Relaxed structures from a DFT study of SiCl2I2 adsorbed on Co/Si-terminated CoSi(100)

They can include metastable forms and reference structures, such as a clean host or a free molecule. Learned potentials proposed many of the starting structures, and made any amorphous part.

A slab (Cl2Co48I2Si49), relaxed in rev-vdW-DF2 with the first 48 atoms held:
101
Lattice="12.4992 0 0 -3.1248 9.3744 0 0 0 25" pbc="T T F"
Co 0 2.219 6
Co 6.25 2.219 6
Co 3.125 5.344 6
Co 9.374 5.344 6
Co 0 8.469 6
Co 6.25 8.469 6
Si 0.983 0 6.055
Si 7.232 0 6.055
Si 4.107 3.125 6.055
Si 10.357 3.125 6.055
Si 0.983 6.25 6.055
Si 7.232 6.25 6.055
Si 4.687 0.58 6.874
Si 10.937 0.58 6.874
Co 2.468 1.562 6.929
Co 8.718 1.562 6.929
Si 1.562 3.704 6.874
Si 7.812 3.704 6.874
Co -0.657 4.687 6.929
Co 5.593 4.687 6.929
Si -1.562 6.829 6.874
Si 4.687 6.829 6.874
Co 2.468 7.812 6.929
Co 8.718 7.812 6.929
Co 4.687 2.468 8.21
Co 10.937 2.468 8.21
Co 1.562 5.593 8.21
Co 7.812 5.593 8.21
Co -1.562 8.718 8.21
Co 4.687 8.718 8.21
Si 0.58 1.562 8.264
Si 6.829 1.562 8.264
Si 3.704 4.687 8.264
Si 9.954 4.687 8.264
Si 0.58 7.812 8.264
Si 6.829 7.812 8.264
Co 5.344 0 9.139
Co 11.594 0 9.139
Si 3.125 0.983 9.084
Si 9.374 0.983 9.084
Co 2.219 3.125 9.139
Co 8.469 3.125 9.139
Si 0 4.107 9.084
Si 6.25 4.107 9.084
Co -0.906 6.25 9.139
Co 5.344 6.25 9.139
Si 3.125 7.232 9.084
Si 9.374 7.232 9.084
Co 0.021 2.211 10.419
Co 6.26 2.216 10.428
Co 3.136 5.34 10.428
Co 9.385 5.35 10.431
Co 0.014 8.462 10.425
Co 6.266 8.472 10.431
Si 4.107 3.121 10.493
Si 10.362 3.131 10.47
Si 0.985 6.246 10.494
Si 7.234 6.253 10.498
Si -2.134 9.37 10.488
Si 4.106 9.373 10.489
Si 4.693 0.567 11.306
Si 10.968 0.568 11.3
Co 2.492 1.533 11.309
Co 8.715 1.566 11.315
Si 1.569 3.69 11.303
Si 7.821 3.699 11.322
Co -0.639 4.657 11.3
Co 5.606 4.663 11.308
Si -1.547 6.817 11.302
Si 4.692 6.816 11.306
Co 2.485 7.785 11.316
Co 8.727 7.806 11.349
Co 4.732 2.49 12.62
Co 10.981 2.477 12.565
Co 1.599 5.605 12.612
Co 7.849 5.598 12.624
Co -1.515 8.732 12.608
Co 4.727 8.733 12.606
Si 0.598 1.532 12.812
Si 6.844 1.54 12.837
Si 9.98 4.64 12.819
Si 3.72 4.668 12.845
Si 6.855 7.768 12.847
Si 0.605 7.786 12.85
Si 9.461 0.906 13.373
Co 2.198 3.063 13.411
Co -0.919 6.183 13.407
Co 5.327 6.192 13.424
Co 2.207 9.319 13.414
Si 3.216 0.942 13.478
Co 8.483 3.017 13.516
Si 0.083 4.054 13.47
Si 6.317 4.073 13.457
Si 3.213 7.189 13.481
Si 9.484 7.16 13.467
Co 8.462 9.295 13.515
I 11.877 0.288 16.056
I 8.833 3.233 16.057
Cl 5.16 8.987 16.627
Si 9.68 1.062 17.011
Cl 9.932 1.326 19.033

A slab (Cl2Co48I2Si49), relaxed in rev-vdW-DF2 with the first 48 atoms held:
101
Lattice="12.4992 0 0 -3.1248 9.3744 0 0 0 25" pbc="T T F"
Co 0 2.219 6
Co 6.25 2.219 6
Co 3.125 5.344 6
Co 9.374 5.344 6
Co 0 8.469 6
Co 6.25 8.469 6
Si 0.983 0 6.055
Si 7.232 0 6.055
Si 4.107 3.125 6.055
Si 10.357 3.125 6.055
Si 0.983 6.25 6.055
Si 7.232 6.25 6.055
Si 4.687 0.58 6.874
Si 10.937 0.58 6.874
Co 2.468 1.562 6.929
Co 8.718 1.562 6.929
Si 1.562 3.704 6.874
Si 7.812 3.704 6.874
Co -0.657 4.687 6.929
Co 5.593 4.687 6.929
Si -1.562 6.829 6.874
Si 4.687 6.829 6.874
Co 2.468 7.812 6.929
Co 8.718 7.812 6.929
Co 4.687 2.468 8.21
Co 10.937 2.468 8.21
Co 1.562 5.593 8.21
Co 7.812 5.593 8.21
Co -1.562 8.718 8.21
Co 4.687 8.718 8.21
Si 0.58 1.562 8.264
Si 6.829 1.562 8.264
Si 3.704 4.687 8.264
Si 9.954 4.687 8.264
Si 0.58 7.812 8.264
Si 6.829 7.812 8.264
Co 5.344 0 9.139
Co 11.594 0 9.139
Si 3.125 0.983 9.084
Si 9.374 0.983 9.084
Co 2.219 3.125 9.139
Co 8.469 3.125 9.139
Si 0 4.107 9.084
Si 6.25 4.107 9.084
Co -0.906 6.25 9.139
Co 5.344 6.25 9.139
Si 3.125 7.232 9.084
Si 9.374 7.232 9.084
Co 0.011 2.228 10.429
Co 6.262 2.21 10.428
Co 3.144 5.347 10.424
Co 9.389 5.34 10.428
Co 0.012 8.462 10.425
Co 6.266 8.465 10.422
Si 0.981 0.001 10.479
Si 7.236 0.002 10.487
Si 4.112 3.119 10.489
Si 10.358 3.13 10.501
Si 7.236 6.243 10.492
Si 0.988 6.251 10.484
Si 4.701 0.565 11.322
Si 10.94 0.574 11.305
Co 2.476 1.541 11.293
Co 8.734 1.534 11.313
Si 1.575 3.697 11.301
Si 7.819 3.687 11.306
Co -0.649 4.687 11.349
Co 5.615 4.651 11.312
Si -1.554 6.816 11.323
Si 4.712 6.816 11.29
Co 2.48 7.805 11.329
Co 8.73 7.79 11.302
Co 4.723 2.467 12.611
Co 10.977 2.488 12.621
Co 1.613 5.611 12.592
Co 7.864 5.609 12.613
Co -1.529 8.739 12.592
Co 4.739 8.729 12.597
Si 0.607 1.547 12.843
Si 3.743 4.653 12.843
Si 0.583 7.774 12.786
Si 6.859 7.798 12.845
Si 6.841 1.509 12.851
Si 9.98 4.66 12.857
Si 3.176 0.944 13.433
Co 2.216 3.073 13.414
Co 8.448 3.062 13.412
Co 5.354 6.188 13.392
Si 3.248 7.146 13.426
Si 9.439 7.21 13.45
Co 8.46 9.326 13.414
Si 9.464 0.942 13.48
Si 0.115 4.051 13.474
Si 6.346 4.053 13.474
Co -0.896 6.173 13.533
Co 2.197 9.249 13.523
I 5.446 0.008 16.094
I -0.832 6.654 16.078
Cl 2.76 5.699 16.64
Si 1.434 7.215 17.033
Cl 1.239 7.462 19.066

A slab (Cl2Co48I2Si49), relaxed in rev-vdW-DF2 with the first 48 atoms held:
101
Lattice="12.4992 0 0 -3.1248 9.3744 0 0 0 25" pbc="T T F"
Co 0 2.219 6
Co 6.25 2.219 6
Co 3.125 5.344 6
Co 9.374 5.344 6
Co 0 8.469 6
Co 6.25 8.469 6
Si 0.983 0 6.055
Si 7.232 0 6.055
Si 4.107 3.125 6.055
Si 10.357 3.125 6.055
Si 0.983 6.25 6.055
Si 7.232 6.25 6.055
Si 4.687 0.58 6.874
Si 10.937 0.58 6.874
Co 2.468 1.562 6.929
Co 8.718 1.562 6.929
Si 1.562 3.704 6.874
Si 7.812 3.704 6.874
Co -0.657 4.687 6.929
Co 5.593 4.687 6.929
Si -1.562 6.829 6.874
Si 4.687 6.829 6.874
Co 2.468 7.812 6.929
Co 8.718 7.812 6.929
Co 4.687 2.468 8.21
Co 10.937 2.468 8.21
Co 1.562 5.593 8.21
Co 7.812 5.593 8.21
Co -1.562 8.718 8.21
Co 4.687 8.718 8.21
Si 0.58 1.562 8.264
Si 6.829 1.562 8.264
Si 3.704 4.687 8.264
Si 9.954 4.687 8.264
Si 0.58 7.812 8.264
Si 6.829 7.812 8.264
Co 5.344 0 9.139
Co 11.594 0 9.139
Si 3.125 0.983 9.084
Si 9.374 0.983 9.084
Co 2.219 3.125 9.139
Co 8.469 3.125 9.139
Si 0 4.107 9.084
Si 6.25 4.107 9.084
Co -0.906 6.25 9.139
Co 5.344 6.25 9.139
Si 3.125 7.232 9.084
Si 9.374 7.232 9.084
Co 0.011 2.227 10.429
Co 6.262 2.209 10.428
Co 3.145 5.347 10.424
Co 9.39 5.34 10.43
Co 0.011 8.462 10.425
Co 6.266 8.465 10.423
Si 0.98 0.001 10.482
Si 7.237 0.003 10.488
Si 4.113 3.118 10.489
Si 10.357 3.129 10.501
Si 7.237 6.243 10.492
Si 0.988 6.25 10.479
Si 4.702 0.566 11.322
Si 10.94 0.574 11.305
Co 2.476 1.544 11.294
Co 8.732 1.534 11.316
Si 1.574 3.696 11.302
Si 7.82 3.686 11.307
Co 5.617 4.65 11.311
Co -0.649 4.685 11.341
Si -1.555 6.817 11.323
Si 4.715 6.816 11.289
Co 2.483 7.804 11.326
Co 8.733 7.789 11.306
Co 4.725 2.466 12.613
Co 10.976 2.489 12.618
Co 1.612 5.612 12.584
Co 7.864 5.609 12.613
Co -1.528 8.744 12.598
Co 4.737 8.728 12.601
Si 0.605 1.552 12.845
Si 3.743 4.651 12.831
Si 0.582 7.776 12.763
Si 6.861 7.797 12.847
Si 6.841 1.504 12.865
Si 9.983 4.666 12.863
Si 3.173 0.951 13.434
Co 2.215 3.078 13.422
Co 8.449 3.063 13.413
Co 5.356 6.185 13.391
Si 3.252 7.136 13.423
Co 8.459 9.328 13.412
Si 9.464 0.942 13.481
Si 0.107 4.058 13.467
Si 6.347 4.053 13.473
Co -0.897 6.191 13.515
Si 9.447 7.209 13.457
Co 2.192 9.239 13.521
Cl -0.693 6.749 15.899
I 2.186 9.228 16.093
I 2.564 5.138 16.679
Si 1.112 7.092 16.928
Cl 0.596 7.425 18.891

A slab (Cl2Co48I2Si49), relaxed in rev-vdW-DF2 with the first 48 atoms held:
101
Lattice="12.4992 0 0 -3.1248 9.3744 0 0 0 25" pbc="T T F"
Co 0 2.219 6
Co 6.25 2.219 6
Co 3.125 5.344 6
Co 9.374 5.344 6
Co 0 8.469 6
Co 6.25 8.469 6
Si 0.983 0 6.055
Si 7.232 0 6.055
Si 4.107 3.125 6.055
Si 10.357 3.125 6.055
Si 0.983 6.25 6.055
Si 7.232 6.25 6.055
Si 4.687 0.58 6.874
Si 10.937 0.58 6.874
Co 2.468 1.562 6.929
Co 8.718 1.562 6.929
Si 1.562 3.704 6.874
Si 7.812 3.704 6.874
Co -0.657 4.687 6.929
Co 5.593 4.687 6.929
Si -1.562 6.829 6.874
Si 4.687 6.829 6.874
Co 2.468 7.812 6.929
Co 8.718 7.812 6.929
Co 4.687 2.468 8.21
Co 10.937 2.468 8.21
Co 1.562 5.593 8.21
Co 7.812 5.593 8.21
Co -1.562 8.718 8.21
Co 4.687 8.718 8.21
Si 0.58 1.562 8.264
Si 6.829 1.562 8.264
Si 3.704 4.687 8.264
Si 9.954 4.687 8.264
Si 0.58 7.812 8.264
Si 6.829 7.812 8.264
Co 5.344 0 9.139
Co 11.594 0 9.139
Si 3.125 0.983 9.084
Si 9.374 0.983 9.084
Co 2.219 3.125 9.139
Co 8.469 3.125 9.139
Si 0 4.107 9.084
Si 6.25 4.107 9.084
Co -0.906 6.25 9.139
Co 5.344 6.25 9.139
Si 3.125 7.232 9.084
Si 9.374 7.232 9.084
Co 0.015 2.22 10.431
Co 6.264 2.213 10.424
Co 3.144 5.336 10.42
Co 9.384 5.341 10.427
Co 0.011 8.475 10.432
Co 6.261 8.465 10.427
Si 0.986 0.002 10.495
Si 4.114 3.122 10.488
Si 10.356 3.122 10.49
Si 7.232 6.246 10.494
Si 0.987 6.254 10.475
Si 4.109 9.372 10.493
Si 4.702 0.567 11.3
Si 10.94 0.568 11.307
Co 8.735 1.535 11.316
Si 1.592 3.695 11.299
Si 7.816 3.692 11.306
Co -0.657 4.688 11.312
Co 5.615 4.657 11.31
Si -1.552 6.821 11.325
Si 4.694 6.815 11.3
Co 2.483 7.782 11.3
Co 8.732 7.788 11.309
Co 2.477 1.559 11.351
Co 4.733 2.48 12.603
Co 10.977 2.488 12.615
Co 1.609 5.599 12.578
Co 7.857 5.616 12.62
Co -1.527 8.725 12.618
Co 4.725 8.732 12.611
Si 0.602 1.516 12.828
Si 3.726 4.649 12.836
Si 9.966 4.665 12.826
Si 0.603 7.763 12.832
Si 6.847 7.794 12.843
Si 6.854 1.537 12.85
Co 8.455 3.07 13.413
Si 0.083 4.032 13.376
Co 5.326 6.19 13.405
Si 3.211 7.177 13.45
Co 2.209 9.306 13.404
Co 8.452 9.321 13.423
Si 3.236 0.905 13.466
Si 9.463 0.941 13.481
Co 2.199 3.049 13.521
Si 6.339 4.066 13.477
Co -0.89 6.132 13.518
Si 9.443 7.202 13.465
I 2.237 3.059 16.091
I -0.788 6.165 16.079
Cl 2.853 6.683 16.855
Si 1.385 5.254 17.037
Cl 1.047 4.918 19.039

A slab (Cl2Co48I2Si49), relaxed in rev-vdW-DF2 with the first 48 atoms held:
101
Lattice="12.4992 0 0 -3.1248 9.3744 0 0 0 25" pbc="T T F"
Co 0 2.219 6
Co 6.25 2.219 6
Co 3.125 5.344 6
Co 9.374 5.344 6
Co 0 8.469 6
Co 6.25 8.469 6
Si 0.983 0 6.055
Si 7.232 0 6.055
Si 4.107 3.125 6.055
Si 10.357 3.125 6.055
Si 0.983 6.25 6.055
Si 7.232 6.25 6.055
Si 4.687 0.58 6.874
Si 10.937 0.58 6.874
Co 2.468 1.562 6.929
Co 8.718 1.562 6.929
Si 1.562 3.704 6.874
Si 7.812 3.704 6.874
Co -0.657 4.687 6.929
Co 5.593 4.687 6.929
Si -1.562 6.829 6.874
Si 4.687 6.829 6.874
Co 2.468 7.812 6.929
Co 8.718 7.812 6.929
Co 4.687 2.468 8.21
Co 10.937 2.468 8.21
Co 1.562 5.593 8.21
Co 7.812 5.593 8.21
Co -1.562 8.718 8.21
Co 4.687 8.718 8.21
Si 0.58 1.562 8.264
Si 6.829 1.562 8.264
Si 3.704 4.687 8.264
Si 9.954 4.687 8.264
Si 0.58 7.812 8.264
Si 6.829 7.812 8.264
Co 5.344 0 9.139
Co 11.594 0 9.139
Si 3.125 0.983 9.084
Si 9.374 0.983 9.084
Co 2.219 3.125 9.139
Co 8.469 3.125 9.139
Si 0 4.107 9.084
Si 6.25 4.107 9.084
Co -0.906 6.25 9.139
Co 5.344 6.25 9.139
Si 3.125 7.232 9.084
Si 9.374 7.232 9.084
Co 0.011 2.224 10.431
Co 6.261 2.214 10.428
Co 3.139 5.337 10.425
Co 9.395 5.347 10.432
Co 0.022 8.461 10.418
Co 6.259 8.467 10.427
Si 0.987 0.007 10.47
Si 4.109 3.121 10.494
Si 10.359 3.127 10.5
Si 0.992 6.244 10.488
Si 7.232 6.248 10.483
Si 4.108 9.372 10.495
Si 4.694 0.566 11.303
Si 10.946 0.573 11.325
Co 2.485 1.534 11.301
Co 8.733 1.537 11.314
Si 1.574 3.693 11.305
Si 7.818 3.686 11.309
Co -0.645 4.681 11.347
Co 5.606 4.659 11.315
Si -1.528 6.818 11.299
Si 4.694 6.817 11.305
Co 2.493 7.783 11.309
Co 8.715 7.816 11.31
Co 4.724 2.479 12.612
Co 10.974 2.474 12.624
Co 1.608 5.609 12.61
Co 7.844 5.604 12.587
Co -1.518 8.73 12.563
Co 4.735 8.739 12.622
Si 0.602 1.519 12.821
Si 6.849 1.542 12.849
Si 9.984 4.644 12.847
Si 3.728 4.66 12.848
Si 0.599 7.785 12.805
Si 6.845 7.788 12.834
Co 2.202 3.06 13.409
Co 8.454 3.068 13.434
Co 5.333 6.193 13.411
Si 9.455 7.143 13.359
Co 2.2 9.313 13.409
Si 3.207 0.93 13.468
Si 9.451 0.948 13.474
Si 0.101 4.05 13.479
Si 6.337 4.063 13.481
Co -0.921 6.192 13.507
Si 3.217 7.191 13.475
Co 8.489 9.258 13.522
Cl -0.643 6.749 15.874
I 8.966 9.33 16.052
I 8.567 5.3 16.62
Si 10.066 7.207 16.891
Cl -1.874 7.579 18.832

A slab (Cl2Co48I2Si49), relaxed in rev-vdW-DF2 with the first 48 atoms held:
101
Lattice="12.4992 0 0 -3.1248 9.3744 0 0 0 25" pbc="T T F"
Co 0 2.219 6
Co 6.25 2.219 6
Co 3.125 5.344 6
Co 9.374 5.344 6
Co 0 8.469 6
Co 6.25 8.469 6
Si 0.983 0 6.055
Si 7.232 0 6.055
Si 4.107 3.125 6.055
Si 10.357 3.125 6.055
Si 0.983 6.25 6.055
Si 7.232 6.25 6.055
Si 4.687 0.58 6.874
Si 10.937 0.58 6.874
Co 2.468 1.562 6.929
Co 8.718 1.562 6.929
Si 1.562 3.704 6.874
Si 7.812 3.704 6.874
Co -0.657 4.687 6.929
Co 5.593 4.687 6.929
Si -1.562 6.829 6.874
Si 4.687 6.829 6.874
Co 2.468 7.812 6.929
Co 8.718 7.812 6.929
Co 4.687 2.468 8.21
Co 10.937 2.468 8.21
Co 1.562 5.593 8.21
Co 7.812 5.593 8.21
Co -1.562 8.718 8.21
Co 4.687 8.718 8.21
Si 0.58 1.562 8.264
Si 6.829 1.562 8.264
Si 3.704 4.687 8.264
Si 9.954 4.687 8.264
Si 0.58 7.812 8.264
Si 6.829 7.812 8.264
Co 5.344 0 9.139
Co 11.594 0 9.139
Si 3.125 0.983 9.084
Si 9.374 0.983 9.084
Co 2.219 3.125 9.139
Co 8.469 3.125 9.139
Si 0 4.107 9.084
Si 6.25 4.107 9.084
Co -0.906 6.25 9.139
Co 5.344 6.25 9.139
Si 3.125 7.232 9.084
Si 9.374 7.232 9.084
Co 0.007 2.219 10.429
Co 6.265 2.226 10.428
Co 9.391 5.34 10.423
Co 3.153 5.352 10.416
Co 0.014 8.466 10.425
Co 6.265 8.458 10.427
Si 4.116 3.13 10.485
Si 10.358 3.122 10.501
Si 7.238 6.245 10.49
Si 0.988 6.255 10.475
Si -2.142 9.368 10.483
Si 4.108 9.366 10.485
Si 4.703 0.577 11.317
Si 10.941 0.559 11.31
Co 2.478 1.537 11.293
Co 8.731 1.524 11.304
Si 1.573 3.681 11.287
Si 7.832 3.69 11.304
Co -0.651 4.679 11.333
Co 5.616 4.68 11.343
Si -1.544 6.813 11.326
Si 4.708 6.805 11.332
Co 2.468 7.804 11.34
Co 8.736 7.779 11.31
Co 1.611 5.577 12.55
Co 4.72 2.497 12.602
Co 10.972 2.472 12.625
Co 7.882 5.61 12.613
Co -1.524 8.742 12.6
Co 4.703 8.704 12.589
Si 0.598 1.529 12.846
Si 6.846 1.525 12.832
Si 3.724 4.659 12.812
Si 0.59 7.788 12.808
Si 6.832 7.765 12.833
Si 9.995 4.657 12.858
Si 3.198 0.946 13.434
Co 2.211 3.06 13.405
Co 8.465 3.054 13.403
Co 8.447 9.299 13.424
Si 9.443 0.906 13.463
Si 0.109 4.037 13.456
Si 6.372 4.036 13.472
Co -0.865 6.147 13.517
Co 5.35 6.13 13.532
Si 3.145 7.141 13.502
Si 9.478 7.192 13.465
Co 2.194 9.319 13.496
Cl 5.194 6.437 15.775
I -0.149 6.376 15.962
Si 2.82 6.876 15.951
I 5.655 0.099 16.071
Cl 2.817 6.201 17.936
